Relaxed point defects in Ca3Ge4 (P63/m)

Each is one defect in a periodic cell, named by the atoms that it adds and removes. Nearby atoms may have rearranged, and its site needn't be the most stable one. Unless it was free, the lattice is the bulk crystal's, which may come from another functional.

One Ge vacancy (Ca54Ge71), relaxed in r2SCAN:
125
Lattice="13.0672 7.5443 0 0 15.0887 0 0 0 15.1661" pbc="T T T"
Ca 4.362 7.538 -0.001
Ca 8.732 15.09 0.001
Ge 0.024 5.051 0.795
Ge 4.369 12.573 0.791
Ge 8.706 20.094 0.801
Ca 1.057 8.232 1.503
Ca 9.75 8.238 1.518
Ca 6.606 10.064 1.514
Ca 1.065 11.877 1.513
Ca 9.771 11.894 1.511
Ca 5.467 15.784 1.549
Ca 10.975 17.598 1.504
Ca 2.207 2.538 1.592
Ca 5.43 4.345 1.615
Ge 2.493 5.616 1.631
Ge 6.981 6.866 1.588
Ge 3.633 10.16 1.58
Ge 12.322 10.168 1.585
Ge 6.821 13.166 1.596
Ge 2.681 14.44 1.595
Ge 11.35 14.416 1.579
Ge 8.004 17.629 1.64
Ge 11.172 20.701 1.592
Ge 3.167 4.505 3.787
Ca 0.022 5.038 3.791
Ca 4.286 7.42 3.785
Ca 13.004 7.56 3.797
Ge 7.289 7.983 3.792
Ge 2.529 9.886 3.791
Ge 11.193 9.941 3.791
Ge 0.02 10.047 3.789
Ge 8.695 10.071 3.792
Ge 7.618 12.336 3.795
Ca 4.372 12.576 3.792
Ca 8.664 15.229 3.788
Ge 2.938 15.513 3.793
Ge 11.661 15.521 3.79
Ge 6.666 17.656 3.789
Ge 11.985 19.841 3.787
Ca 8.698 20.1 3.787
Ge 2.501 5.611 5.938
Ge 8.01 17.63 5.93
Ca 2.204 2.537 5.996
Ca 5.432 4.345 5.961
Ge 6.987 6.863 5.992
Ge 3.63 10.163 6.005
Ge 12.32 10.173 6.002
Ge 6.82 13.163 5.991
Ge 2.68 14.441 5.992
Ge 11.352 14.411 6
Ca 5.464 15.782 6.037
Ge 11.176 20.698 5.985
Ca 1.062 8.227 6.077
Ca 9.755 8.236 6.061
Ca 6.604 10.064 6.069
Ca 1.068 11.876 6.058
Ca 9.771 11.896 6.076
Ca 10.974 17.598 6.074
Ge 0.018 5.053 6.789
Ge 4.362 12.58 6.795
Ge 8.706 20.095 6.772
Ca 4.363 7.536 7.578
Ca 13.056 7.557 7.594
Ca 8.733 15.09 7.574
Ge 4.359 2.517 8.315
Ge 0.013 10.062 8.375
Ge 8.712 10.053 8.377
Ge 1.9 1.942 9.149
Ge 5.087 4.925 9.143
Ca 2.111 5.038 9.067
Ca 7.658 6.845 9.088
Ca 3.299 10.749 9.09
Ca 12.013 10.762 9.09
Ca 6.46 12.574 9.098
Ca 3.306 14.406 9.107
Ca 12.016 14.397 9.1
Ca 7.663 18.289 9.053
Ca 10.806 20.111 9.091
Ge 1.738 8.221 9.171
Ge 10.445 8.222 9.177
Ge 6.253 9.474 9.172
Ge 0.719 12.487 9.164
Ge 9.436 12.472 9.172
Ge 6.091 15.768 9.153
Ge 10.621 17.026 9.171
Ge 1.133 2.787 11.372
Ge 0.01 5.024 11.378
Ge 6.197 5.138 11.376
Ge 1.377 7.116 11.373
Ge 10.065 7.108 11.375
Ca 4.358 7.534 11.373
Ca 13.048 7.55 11.381
Ca 0.004 10.052 11.373
Ca 8.713 10.053 11.375
Ge 5.469 10.327 11.372
Ge 4.358 12.573 11.376
Ge 1.858 12.733 11.371
Ge 10.564 12.721 11.377
Ge 5.727 14.677 11.372
Ca 8.709 15.087 11.373
Ca 4.358 17.6 11.373
Ge 9.829 17.868 11.372
Ge 8.699 20.099 11.366
Ge 1.903 1.939 13.594
Ge 5.091 4.922 13.607
Ge 1.737 8.222 13.575
Ge 10.446 8.218 13.574
Ge 6.258 9.472 13.571
Ge 0.726 12.492 13.576
Ge 9.438 12.47 13.58
Ca 6.463 12.575 13.649
Ca 3.311 14.405 13.649
Ge 6.09 15.759 13.596
Ge 10.625 17.023 13.57
Ca 2.115 5.035 13.677
Ca 7.659 6.847 13.655
Ca 3.302 10.748 13.656
Ca 12.014 10.761 13.663
Ca 12.02 14.399 13.651
Ca 7.663 18.282 13.683
Ca 10.81 20.111 13.653
Ge 4.354 2.513 14.433
Ge 0.012 10.062 14.367
Ge 8.71 10.056 14.371
Ca 13.057 7.558 15.152

One Ge vacancy (Ca54Ge71, charge +2), relaxed in r2SCAN:
125
Lattice="13.0672 7.5443 0 0 15.0887 0 0 0 15.1661" pbc="T T T"
Ca 4.356 7.551 -0.001
Ge 8.681 5.015 0.801
Ge 4.358 12.583 0.787
Ge 13.052 12.724 0.784
Ca 2.144 2.577 1.533
Ca 5.375 4.33 1.515
Ca 9.708 8.153 1.545
Ca 1.069 8.269 1.505
Ca 6.621 10.069 1.531
Ca 1.063 11.865 1.518
Ca 9.809 11.932 1.539
Ca 5.367 15.78 1.52
Ca 10.935 17.624 1.52
Ge 2.428 5.623 1.607
Ge 6.945 6.868 1.596
Ge 3.644 10.167 1.586
Ge 6.813 13.174 1.59
Ge 2.58 14.426 1.58
Ge 11.341 14.461 1.558
Ge 7.954 17.695 1.595
Ge 11.162 20.687 1.608
Ge 11.369 10.037 3.537
Ge 4.322 2.525 3.795
Ge 3.206 4.752 3.812
Ca 0.001 5.154 3.794
Ca 4.378 7.536 3.786
Ge 7.379 7.971 3.78
Ge 2.526 9.897 3.789
Ge 8.811 10.044 3.784
Ge 0.022 10.055 3.792
Ge 7.622 12.281 3.767
Ca 4.353 12.582 3.78
Ca 8.683 15.107 3.785
Ge 2.9 15.544 3.769
Ge 11.672 15.553 3.781
Ge 6.822 17.455 3.796
Ge 11.913 19.781 3.797
Ca 8.694 20.096 3.797
Ca 13 22.533 3.931
Ge 12.365 10.112 5.85
Ge 2.441 5.61 6.003
Ge 7.007 6.877 5.986
Ge 3.642 10.155 5.994
Ca 9.811 11.862 6.028
Ge 6.832 13.144 5.968
Ge 2.608 14.413 5.979
Ge 11.326 14.408 5.969
Ge 7.965 17.692 5.998
Ge 11.169 20.703 5.985
Ca 2.25 2.512 6.097
Ca 5.409 4.333 6.086
Ca 1.055 8.247 6.077
Ca 9.774 8.245 6.081
Ca 6.622 10.061 6.074
Ca 1.065 11.864 6.088
Ca 5.393 15.766 6.07
Ca 10.95 17.604 6.071
Ge 8.705 5.026 6.796
Ge 13.037 12.535 6.754
Ge 4.362 12.578 6.77
Ca 4.361 7.543 7.594
Ca 0.013 15.077 7.606
Ca 8.706 15.078 7.576
Ge 8.736 10.058 8.378
Ge 4.357 17.586 8.394
Ge 13.058 17.593 8.377
Ca 2.117 5.015 9.092
Ca 7.668 6.855 9.099
Ca 3.302 10.739 9.083
Ca 12.016 10.749 9.094
Ca 6.462 12.562 9.086
Ca 3.314 14.382 9.091
Ca 12.01 14.394 9.072
Ca 7.651 18.288 9.097
Ca 10.819 20.109 9.098
Ge 1.9 1.912 9.208
Ge 5.091 4.923 9.18
Ge 1.727 8.21 9.167
Ge 10.461 8.221 9.191
Ge 6.26 9.47 9.183
Ge 0.732 12.46 9.173
Ge 9.443 12.47 9.154
Ge 6.092 15.753 9.18
Ge 10.607 17.016 9.179
Ge 0.002 5.029 11.347
Ge 1.118 2.789 11.399
Ge 8.718 5.037 11.383
Ge 6.213 5.163 11.392
Ge 1.39 7.11 11.366
Ge 10.135 7.115 11.415
Ca 4.367 7.53 11.369
Ca 8.727 10.047 11.385
Ge 5.509 10.335 11.391
Ge 4.359 12.554 11.367
Ge 1.857 12.698 11.379
Ge 10.562 12.714 11.364
Ge 5.726 14.651 11.384
Ca 0.027 15.078 11.354
Ca 8.697 15.084 11.352
Ca 4.353 17.596 11.391
Ca 13.058 17.593 11.371
Ge 9.815 17.867 11.378
Ge 1.842 1.91 13.63
Ge 5.067 4.929 13.586
Ca 2.103 5.025 13.647
Ge 1.731 8.22 13.561
Ge 6.272 9.472 13.593
Ca 12.018 10.792 13.579
Ge 0.73 12.437 13.577
Ge 9.453 12.486 13.59
Ca 3.303 14.388 13.645
Ca 11.999 14.42 13.585
Ge 6.064 15.768 13.585
Ge 10.587 17.025 13.591
Ca 7.66 6.857 13.666
Ge 10.45 8.228 13.663
Ca 3.311 10.745 13.667
Ca 6.466 12.569 13.655
Ca 7.636 18.29 13.657
Ca 10.804 20.09 13.66
Ge 4.31 2.509 14.402
Ge 8.756 10.076 14.403
Ge 13.059 17.58 14.366
Ca 0.009 14.932 15.11
Ca 8.682 15.104 15.157

One Ge vacancy (Ca54Ge71, charge +1, atomic moments summing to 0.5 μB), relaxed in r2SCAN:
125
Lattice="13.0672 7.5443 0 0 15.0887 0 0 0 15.1661" pbc="T T T"
Ca 8.701 15.094 0.001
Ge 8.69 5.02 0.806
Ge 0.002 5.12 0.779
Ge 4.361 12.588 0.79
Ca 2.132 2.595 1.529
Ca 5.377 4.33 1.519
Ca 1.059 8.252 1.488
Ca 6.624 10.072 1.534
Ca 1.062 11.865 1.521
Ca 5.37 15.781 1.52
Ca 10.944 17.614 1.517
Ge 2.438 5.635 1.59
Ge 6.944 6.865 1.602
Ca 9.707 8.15 1.564
Ge 3.645 10.17 1.585
Ca 9.853 11.912 1.559
Ge 6.823 13.173 1.599
Ge 2.582 14.427 1.58
Ge 11.349 14.46 1.554
Ge 7.96 17.697 1.595
Ge 11.167 20.686 1.609
Ge 11.35 10.046 3.565
Ge 4.32 2.523 3.795
Ge 3.208 4.752 3.798
Ca 4.366 7.533 3.788
Ge 7.354 7.969 3.795
Ge 2.522 9.906 3.787
Ge 0.019 10.047 3.788
Ge 8.793 10.03 3.79
Ge 7.61 12.26 3.777
Ca 4.355 12.585 3.781
Ca 13.058 12.677 3.787
Ca 8.677 15.085 3.786
Ge 2.9 15.546 3.769
Ge 11.663 15.541 3.781
Ge 6.827 17.45 3.797
Ge 11.92 19.783 3.8
Ca 8.691 20.098 3.8
Ca 12.995 22.542 3.93
Ge 12.339 10.086 5.886
Ge 2.445 5.611 5.993
Ge 6.986 6.866 5.996
Ge 3.639 10.159 5.994
Ca 9.812 11.86 6.028
Ge 6.832 13.148 5.972
Ge 2.607 14.415 5.98
Ge 11.333 14.403 5.977
Ge 7.964 17.695 6.002
Ge 11.165 20.699 5.988
Ca 2.233 2.515 6.091
Ca 5.401 4.335 6.082
Ca 1.058 8.24 6.072
Ca 9.766 8.239 6.073
Ca 6.615 10.059 6.069
Ca 1.063 11.869 6.082
Ca 5.395 15.767 6.071
Ca 10.947 17.601 6.067
Ge 8.705 5.028 6.797
Ge 13.047 12.535 6.761
Ge 4.36 12.583 6.772
Ca 4.361 7.544 7.58
Ca 0.007 15.075 7.602
Ca 8.711 15.076 7.57
Ge 8.73 10.054 8.378
Ge 4.354 17.588 8.392
Ge 13.061 17.59 8.375
Ca 2.112 5.02 9.085
Ca 7.67 6.856 9.1
Ca 3.307 10.75 9.082
Ca 12.023 10.753 9.077
Ca 6.463 12.566 9.084
Ca 3.315 14.386 9.09
Ca 12.016 14.391 9.075
Ca 7.656 18.296 9.096
Ca 10.814 20.109 9.097
Ge 1.898 1.916 9.208
Ge 5.089 4.925 9.18
Ge 1.737 8.215 9.167
Ge 10.46 8.224 9.196
Ge 6.258 9.473 9.184
Ge 0.73 12.461 9.172
Ge 9.443 12.468 9.159
Ge 6.094 15.76 9.181
Ge 10.607 17.015 9.177
Ge 0.005 5.034 11.347
Ca 4.353 2.513 11.393
Ge 1.119 2.794 11.4
Ge 8.717 5.038 11.386
Ge 6.207 5.18 11.393
Ge 1.389 7.116 11.367
Ge 10.129 7.119 11.414
Ca 4.362 7.552 11.369
Ca 0 10.05 11.37
Ca 8.735 10.053 11.387
Ge 5.516 10.345 11.394
Ge 4.364 12.564 11.368
Ge 1.86 12.707 11.373
Ge 10.566 12.718 11.369
Ge 5.737 14.658 11.387
Ca 0.023 15.082 11.362
Ca 8.715 15.088 11.36
Ge 9.822 17.877 11.379
Ge 1.851 1.909 13.626
Ge 5.072 4.929 13.59
Ca 2.111 5.042 13.646
Ge 1.752 8.235 13.554
Ge 6.282 9.479 13.596
Ca 12.034 10.795 13.585
Ge 0.728 12.447 13.571
Ge 9.464 12.484 13.596
Ca 3.311 14.392 13.648
Ca 12.02 14.428 13.614
Ge 6.074 15.774 13.59
Ge 10.6 17.024 13.582
Ca 7.667 6.857 13.672
Ge 10.46 8.229 13.665
Ca 3.318 10.759 13.661
Ca 6.475 12.575 13.66
Ca 7.645 18.298 13.663
Ca 10.806 20.094 13.662
Ge 4.315 2.513 14.405
Ge -0.001 10.05 14.365
Ge 8.769 10.077 14.409
Ca 0.009 14.933 15.118
Ca 4.363 7.559 15.164

One Ge vacancy (Ca54Ge71, charge -2), relaxed in r2SCAN:
125
Lattice="13.0672 7.5443 0 0 15.0887 0 0 0 15.1661" pbc="T T T"
Ca 0.004 0.003 0.011
Ca 4.359 7.539 0.008
Ca 8.706 15.091 0.011
Ge 0.032 5.054 0.799
Ge 4.331 12.587 0.798
Ge 8.716 20.087 0.795
Ca 1.051 8.238 1.508
Ca 9.761 8.229 1.524
Ca 6.608 10.065 1.523
Ca 1.056 11.881 1.508
Ca 9.776 11.883 1.518
Ca 10.965 17.605 1.508
Ca 5.429 4.335 1.642
Ge 2.506 5.656 1.635
Ge 6.981 6.862 1.587
Ge 3.633 10.166 1.578
Ge 12.348 10.171 1.586
Ge 6.804 13.162 1.594
Ge 2.559 14.437 1.631
Ge 11.341 14.415 1.578
Ge 8.001 17.642 1.631
Ge 11.161 20.699 1.585
Ca 2.247 2.529 1.651
Ca 5.394 15.767 1.656
Ge 3.145 4.507 3.792
Ca 0.036 5.038 3.792
Ca 4.263 7.429 3.794
Ge 7.293 7.982 3.791
Ge 2.516 9.886 3.79
Ge 11.233 9.871 3.789
Ge 0.005 10.062 3.793
Ge 8.716 10.064 3.793
Ge 7.63 12.338 3.794
Ca 4.34 12.602 3.792
Ca 0.15 15.063 3.796
Ca 8.67 15.232 3.789
Ge 3.236 15.549 3.79
Ge 11.667 15.523 3.79
Ge 6.704 17.677 3.788
Ge 11.969 19.862 3.79
Ca 8.698 20.096 3.79
Ca 2.242 2.524 5.933
Ca 5.433 4.341 5.94
Ge 2.51 5.651 5.943
Ca 5.402 15.764 5.923
Ge 6.986 6.86 5.993
Ge 3.628 10.167 6.004
Ge 12.346 10.17 5.996
Ge 6.804 13.159 5.991
Ge 2.567 14.429 5.951
Ge 11.343 14.41 5.999
Ge 7.996 17.644 5.952
Ge 11.167 20.698 5.996
Ca 1.058 8.233 6.076
Ca 9.766 8.228 6.059
Ca 6.601 10.066 6.06
Ca 1.056 11.882 6.081
Ca 9.776 11.885 6.068
Ca 10.96 17.602 6.069
Ge 0.025 5.055 6.784
Ge 4.322 12.594 6.785
Ge 8.713 20.097 6.785
Ca 0.004 0.004 7.561
Ca 4.356 7.539 7.56
Ca 8.705 15.092 7.559
Ge 4.355 17.594 8.295
Ge 8.709 10.051 8.375
Ge 13.06 17.597 8.381
Ca 7.656 18.287 9.048
Ge 1.897 1.942 9.141
Ge 5.085 4.92 9.136
Ca 2.112 5.036 9.056
Ca 7.656 6.841 9.092
Ca 3.291 10.754 9.091
Ca 12.017 10.761 9.084
Ca 6.441 12.577 9.084
Ca 3.29 14.402 9.06
Ca 12.013 14.399 9.098
Ge 6.08 15.762 9.14
Ca 10.809 20.111 9.089
Ge 1.734 8.223 9.176
Ge 10.449 8.226 9.174
Ge 6.249 9.468 9.172
Ge 0.718 12.474 9.172
Ge 9.421 12.48 9.175
Ge 10.605 17.015 9.171
Ge 1.148 2.798 11.374
Ge 0.006 5.026 11.377
Ge 6.194 5.149 11.375
Ge 1.379 7.117 11.377
Ge 10.085 7.109 11.374
Ca 4.363 7.541 11.378
Ca 13.065 7.561 11.381
Ca 8.713 10.055 11.374
Ge 5.476 10.342 11.373
Ge 4.344 12.579 11.378
Ge 1.843 12.718 11.378
Ge 10.563 12.719 11.377
Ge 5.703 14.682 11.374
Ca 8.687 15.083 11.374
Ca 4.356 17.596 11.373
Ca 13.064 17.597 11.374
Ge 9.823 17.867 11.373
Ge 8.702 20.101 11.373
Ge 1.905 1.941 13.605
Ge 5.092 4.917 13.612
Ge 1.734 8.219 13.58
Ge 10.45 8.218 13.577
Ge 6.258 9.468 13.569
Ge 0.728 12.473 13.583
Ge 9.429 12.473 13.579
Ge 6.081 15.756 13.612
Ge 10.615 17.017 13.571
Ca 2.12 5.036 13.689
Ca 7.658 6.841 13.66
Ca 3.297 10.747 13.654
Ca 12.02 10.754 13.664
Ca 6.449 12.579 13.659
Ca 3.293 14.403 13.697
Ca 12.016 14.402 13.655
Ca 7.661 18.278 13.691
Ca 10.819 20.112 13.651
Ge 0.001 10.057 14.366
Ge 8.713 10.052 14.374
Ge 4.359 17.594 14.452

One Ge vacancy (Ca54Ge71, charge -1, atomic moments summing to 0.5 μB), relaxed in r2SCAN:
125
Lattice="13.0672 7.5443 0 0 15.0887 0 0 0 15.1661" pbc="T T T"
Ca 4.361 7.538 0.005
Ca 8.72 15.088 0.006
Ge 0.029 5.053 0.797
Ge 4.348 12.583 0.793
Ge 8.71 20.091 0.8
Ca 1.055 8.237 1.504
Ca 9.759 8.232 1.521
Ca 6.607 10.065 1.518
Ca 1.058 11.874 1.508
Ca 9.775 11.89 1.515
Ca 10.97 17.602 1.506
Ca 2.229 2.537 1.621
Ca 5.426 4.339 1.628
Ge 2.499 5.64 1.636
Ge 6.981 6.864 1.588
Ge 3.634 10.164 1.58
Ge 12.337 10.17 1.586
Ge 6.811 13.165 1.596
Ge 2.606 14.438 1.612
Ge 11.347 14.416 1.578
Ca 5.422 15.773 1.601
Ge 8.001 17.634 1.635
Ge 11.168 20.7 1.588
Ge 3.154 4.508 3.791
Ca 0.026 5.038 3.791
Ca 4.273 7.429 3.789
Ge 7.291 7.984 3.791
Ge 2.52 9.886 3.79
Ge 11.218 9.898 3.79
Ge 0.011 10.056 3.79
Ge 8.709 10.068 3.792
Ge 7.626 12.337 3.793
Ca 4.354 12.589 3.791
Ca 0.067 15.086 3.796
Ca 8.667 15.23 3.788
Ge 3.115 15.537 3.791
Ge 11.662 15.523 3.79
Ge 6.684 17.669 3.788
Ge 11.98 19.856 3.789
Ca 8.701 20.101 3.788
Ge 2.504 5.638 5.94
Ge 8.002 17.638 5.941
Ca 2.225 2.534 5.965
Ca 5.43 4.344 5.95
Ge 6.988 6.862 5.991
Ge 3.629 10.165 6.003
Ge 12.334 10.172 5.999
Ge 6.812 13.16 5.989
Ge 2.611 14.432 5.971
Ge 11.348 14.412 5.999
Ca 5.427 15.77 5.98
Ge 11.174 20.699 5.992
Ca 1.058 8.234 6.078
Ca 9.765 8.23 6.058
Ca 6.602 10.064 6.064
Ca 1.06 11.873 6.071
Ca 9.776 11.892 6.071
Ca 10.969 17.601 6.072
Ge 0.022 5.056 6.784
Ge 4.341 12.588 6.791
Ge 8.71 20.096 6.777
Ca 4.362 7.537 7.568
Ca 13.062 7.557 7.581
Ca 8.717 15.089 7.566
Ge 4.358 17.6 8.304
Ge 0.003 10.057 8.38
Ge 8.712 10.051 8.373
Ca 7.66 18.289 9.049
Ge 1.9 1.943 9.146
Ge 5.086 4.923 9.139
Ca 2.11 5.036 9.058
Ca 7.657 6.843 9.09
Ca 3.295 10.752 9.089
Ca 12.017 10.76 9.085
Ca 6.454 12.578 9.09
Ca 3.299 14.405 9.085
Ca 12.017 14.396 9.098
Ge 6.085 15.766 9.146
Ca 10.807 20.11 9.088
Ge 1.738 8.222 9.174
Ge 10.447 8.223 9.176
Ge 6.253 9.472 9.171
Ge 0.717 12.483 9.168
Ge 9.432 12.474 9.172
Ge 10.613 17.018 9.171
Ge 1.141 2.79 11.373
Ge 0.01 5.024 11.377
Ge 6.195 5.142 11.375
Ge 1.377 7.116 11.375
Ge 10.075 7.106 11.374
Ca 4.36 7.537 11.376
Ca 13.056 7.555 11.38
Ca 0.002 10.053 11.373
Ca 8.714 10.054 11.374
Ge 5.472 10.334 11.371
Ge 4.352 12.576 11.376
Ge 1.85 12.727 11.374
Ge 10.566 12.717 11.376
Ge 5.714 14.681 11.373
Ca 8.699 15.082 11.374
Ca 4.357 17.597 11.373
Ge 9.826 17.866 11.372
Ge 8.7 20.098 11.369
Ge 1.905 1.94 13.599
Ge 5.091 4.919 13.609
Ge 1.736 8.219 13.578
Ge 10.447 8.217 13.574
Ge 6.259 9.471 13.569
Ge 0.724 12.483 13.578
Ge 9.436 12.471 13.579
Ge 6.087 15.759 13.605
Ge 10.62 17.018 13.569
Ca 2.116 5.034 13.687
Ca 7.658 6.843 13.658
Ca 3.299 10.748 13.655
Ca 12.019 10.756 13.665
Ca 6.458 12.579 13.654
Ca 3.303 14.404 13.67
Ca 12.019 14.399 13.653
Ca 7.662 18.283 13.688
Ca 10.812 20.11 13.653
Ge 0.006 10.058 14.365
Ge 8.712 10.054 14.373
Ge 4.356 17.598 14.441
Ca 13.061 7.557 15.161
